Relaxed structures from a DFT study of these cases:
- tetrakis(dimethylamido)hafnium adsorbed on a full inhibitor layer of (dimethylamino)trimethylsilane (bound by SiMe3(NMe2) + H* → SiC3H9* + C2H7N; 2.5 per nm²) on a disordered RuO2 layer on Ru(0001), with 3.8 OH per nm² (a model of ruthenium's native oxide)
- the reaction Hf(NMe2)4 → C8H23HfN4* + H* (by C-H scission; Hf(NMe2)4 = tetrakis(dimethylamido)hafnium) at a full inhibitor layer of (dimethylamino)trimethylsilane (bound by SiMe3(NMe2) + H* → SiC3H9* + C2H7N; 2.5 per nm²) on a disordered RuO2 layer on Ru(0001), with 3.8 OH per nm² (a model of ruthenium's native oxide)
- the reaction O-H* + Hf(NMe2)4 → O-Hf(NMe2)3* + HNMe2 (Hf(NMe2)4 = tetrakis(dimethylamido)hafnium) at a full inhibitor layer of (dimethylamino)trimethylsilane (bound by SiMe3(NMe2) + H* → SiC3H9* + C2H7N; 2.5 per nm²) on a disordered RuO2 layer on Ru(0001), with 3.8 OH per nm² (a model of ruthenium's native oxide)
- the reaction O-[C3H9Si]* + Hf(NMe2)4 → O-Hf(NMe2)3* + [C3H9Si]NMe2 (Hf(NMe2)4 = tetrakis(dimethylamido)hafnium) at a full inhibitor layer of (dimethylamino)trimethylsilane (bound by SiMe3(NMe2) + H* → SiC3H9* + C2H7N; 2.5 per nm²) on a disordered RuO2 layer on Ru(0001), with 3.8 OH per nm² (a model of ruthenium's native oxide)
- tetrakis(dimethylamido)hafnium adsorbed on a full inhibitor layer of (dimethylamino)trimethylsilane (bound by SiMe3(NMe2) + H* → SiC3H9* + C2H7N; 2.5 per nm²), less one molecule per cell, on a disordered RuO2 layer on Ru(0001), with 3.8 OH per nm² (a model of ruthenium's native oxide)
- the reaction O-H* + Hf(NMe2)4 → O-Hf(NMe2)3* + HNMe2 (Hf(NMe2)4 = tetrakis(dimethylamido)hafnium) at a full inhibitor layer of (dimethylamino)trimethylsilane (bound by SiMe3(NMe2) + H* → SiC3H9* + C2H7N; 2.5 per nm²), less one molecule per cell, on a disordered RuO2 layer on Ru(0001), with 3.8 OH per nm² (a model of ruthenium's native oxide)
- the reaction O-[C3H9Si]* + Hf(NMe2)4 → O-Hf(NMe2)3* + [C3H9Si]NMe2 (Hf(NMe2)4 = tetrakis(dimethylamido)hafnium) at a full inhibitor layer of (dimethylamino)trimethylsilane (bound by SiMe3(NMe2) + H* → SiC3H9* + C2H7N; 2.5 per nm²), less one molecule per cell, on a disordered RuO2 layer on Ru(0001), with 3.8 OH per nm² (a model of ruthenium's native oxide)

They can include metastable forms and reference structures, such as a clean host or a free molecule. Learned potentials proposed many of the starting structures, and made any amorphous part.

A slab (C12H39HfN3O35Ru91Si2, net moment 3.2 μB), relaxed in r2SCAN+rVV10 with the first 25 atoms held:
183
Lattice="13.485 0 0 -6.7425 11.6784 0 0 0 32.5" pbc="T T F"
Ru 1.348 0.779 6
Ru 4.045 0.779 6
Ru 6.742 0.779 6
Ru 9.439 0.779 6
Ru 12.136 0.779 6
Ru 0 3.114 6
Ru 2.697 3.114 6
Ru 5.394 3.114 6
Ru 8.091 3.114 6
Ru 10.788 3.114 6
Ru -1.349 5.45 6
Ru 1.348 5.45 6
Ru 4.045 5.45 6
Ru 6.742 5.45 6
Ru 9.439 5.45 6
Ru -2.697 7.786 6
Ru 0 7.786 6
Ru 2.697 7.786 6
Ru 5.394 7.786 6
Ru 8.091 7.786 6
Ru -4.046 10.121 6
Ru -1.349 10.121 6
Ru 1.348 10.121 6
Ru 4.045 10.121 6
Ru 6.742 10.121 6
Ru 5.388 1.561 8.028
Ru 1.34 3.902 8.027
Ru 4.043 3.903 8.046
Ru 6.745 3.878 8.049
Ru 9.428 3.878 8.03
Ru -2.673 6.216 8.036
Ru -0.026 6.239 8.042
Ru -4.044 8.542 8.035
Ru -1.347 8.567 8.044
Ru 1.351 8.566 8.03
Ru 6.747 8.563 8.032
Ru -5.371 10.916 8.034
Ru -2.705 10.889 8.038
Ru 0.008 1.545 8.053
Ru 10.777 1.537 8.078
Ru 2.679 1.563 8.066
Ru 8.1 1.552 8.079
Ru -1.357 3.902 8.061
Ru 2.727 6.235 8.05
Ru 5.406 6.216 8.067
Ru 8.08 6.237 8.052
Ru 4.07 8.594 8.066
Ru -0.003 10.892 8.055
Ru 2.713 10.886 8.099
Ru 5.388 10.906 8.06
Ru 9.432 5.408 10.048
Ru 1.346 5.518 10.031
Ru 6.673 0.741 10.11
Ru 12.182 0.834 10.15
Ru 4.045 0.861 10.108
Ru 5.359 3.091 10.105
Ru 10.747 3.088 10.065
Ru -0.02 3.172 10.069
Ru 2.627 3.172 10.122
Ru 6.77 5.372 10.123
Ru -2.691 7.724 10.081
Ru 5.421 7.704 10.144
Ru -0.013 7.799 10.109
Ru 2.768 7.791 10.094
Ru 8.166 7.78 10.13
Ru 1.245 10.023 10.141
Ru -3.993 10.056 10.104
Ru -1.312 10.121 10.145
Ru 6.824 10.232 10.058
Ru 1.322 0.826 10.158
Ru 9.424 0.851 10.225
Ru 8.124 3.046 10.155
Ru 4.096 5.453 10.15
Ru -1.302 5.441 10.262
Ru 4.234 10.064 10.283
O 2.581 10.754 11.398
O -0.629 4.148 11.792
O -2.782 9.78 11.81
O 8.849 2.206 11.911
O 6.534 0.491 12.026
O 4.006 1.269 11.992
O 9.466 5.021 11.964
O 1.192 5.995 12.006
O 11.99 1.214 12.093
O 2.292 3.435 12.107
O 5.641 7.447 12.053
O 8.448 7.674 12.142
O 2.95 7.918 12.066
O 1.308 0.971 12.187
O 6.793 4.952 12.158
O 5.051 10 12.234
Ru 6.802 8.969 12.263
Ru -3.927 11.466 12.344
Ru 4.159 3.21 12.383
O 4.134 5.27 12.392
Ru 6.466 11.408 12.401
Ru 6.898 2.309 12.512
Ru -0.289 7.36 12.62
Ru -2.994 7.918 12.622
Ru 1.644 9.334 12.654
Ru -2.206 5.306 12.787
Ru -0.868 10.365 12.789
O -5.463 10.307 13.001
Ru 0.862 4.438 13.164
Ru 8.184 5.86 13.191
Ru 2.652 6.431 13.262
Ru 5.737 6.046 13.448
O -1.421 8.596 13.549
O 5.403 2.696 13.611
O 10.984 3.572 13.693
O -0.559 5.708 13.774
O -3.433 6.432 13.826
O 1.238 7.786 13.794
O 0.704 10.502 13.797
O -2.514 11.153 13.848
O 0.299 2.874 13.942
Ru 12.338 1.743 14.015
H 7.818 0.57 14.125
Ru 9.313 2.703 14.073
O 8.183 4.19 14.108
O 10.508 1.128 14.341
O 7.683 1.539 14.25
O 7.141 7.017 14.33
O 4.246 7.047 14.403
H 5.78 3.967 14.737
O 2.199 4.966 14.664
H 4.17 10.374 14.658
O 5.577 4.889 14.968
H 2.729 9.404 15.011
H 1.528 0.177 15.232
H 2.674 1.516 15.33
H 4.193 6.647 15.284
H -4.255 8.952 15.282
C 3.614 9.892 15.465
Si -2.895 11.018 15.472
C 2.44 0.524 15.726
O 12.605 1.246 15.827
H -2.616 8.564 15.835
H 4.235 9.08 15.866
C -3.428 9.289 15.918
H -2.269 4.118 16.048
H 0.466 7.316 16.009
H 5.658 0.872 16.09
N 9.499 2.879 16.124
H 9.676 4.997 16.069
H -0.514 10.879 16.134
H -0.614 5.943 16.216
Si 1.779 5.216 16.283
H 7.555 3.693 16.382
C -1.355 11.533 16.384
Hf 10.752 1.039 16.479
H 0.719 2.954 16.492
C 10.209 4.128 16.468
C 0.336 6.37 16.538
N 3.222 10.83 16.49
H 7.666 1.933 16.591
H 2.195 0.637 16.785
C 8.174 2.878 16.771
H 4.193 5.472 16.92
H -3.797 9.268 16.949
H 3.347 7.047 16.985
C 1.418 3.57 17.062
H 2.335 2.995 17.201
C 3.25 5.971 17.161
H 1.554 9.726 17.151
C 2.47 10.19 17.547
H -1.499 11.505 17.467
H 10.278 4.218 17.554
H 0.274 6.583 17.61
H 8.304 3.018 17.847
H 3.053 9.391 18.031
H 5.496 11.576 18.048
H 0.981 3.745 18.051
H 3.082 5.856 18.237
H 2.184 10.915 18.311
N 10.876 1.481 18.476
C 11.915 0.542 18.884
H 12.82 1.057 19.236
H 9.691 2.999 19.303
C 10.482 2.305 19.586
H 4.823 11.54 19.672
H 11.324 2.899 19.973
H 10.106 1.7 20.425
